Relaxed surfaces of Al2Se3 (Cc)

Miller indices refer to the conventional cell with roughly a = 11.7 Å, b = 6.7 Å, c = 7.3 Å, beta = 121.1°. A slab's termination, or an adsorbate's site, needn't be the most stable one. Unless it was free, the lattice is the bulk crystal's, which may come from another functional.

A (110) slab (12 Al and 18 Se atoms), relaxed in r2SCAN with the first 12 atoms held:
30
Lattice="6.8146 0 0 -3.3118 6.6086 0 0 0 29.9634" pbc="T T F"
Se 1.401 0.398 11.737
Se 3.773 3.279 12.593
Al 3.865 5.617 13.266
Se 1.536 6.292 13.564
Al 4.87 1.987 14.353
Se 0.351 2.797 14.458
Al 0.406 5.069 15.361
Se -1.904 5.801 15.458
Al 1.618 1.542 16.101
Se 3.786 2.313 16.369
Se 1.531 5.317 17.37
Se 0.4 1.589 18.227
Se 0.593 4.793 6.853
Se 1.605 1.046 7.996
Al 1.484 3.446 8.539
Al 0.073 6.102 8.711
Se 3.722 4.4 8.804
Se 5.015 1.112 9.438
Al 0.267 0.038 9.756
Al 4.939 3.274 10.518
Se 0.308 4.295 10.493
Al 0.516 3.95 19.028
Se -1.817 4.519 19.341
Se 3.802 1.182 19.605
Al 1.608 0.248 19.956
Al 3.663 3.164 21.061
Se 1.581 4.442 21.148
Al 5.145 0.453 21.537
Se 0.622 0.688 21.975
Se 4.258 2.087 23.033
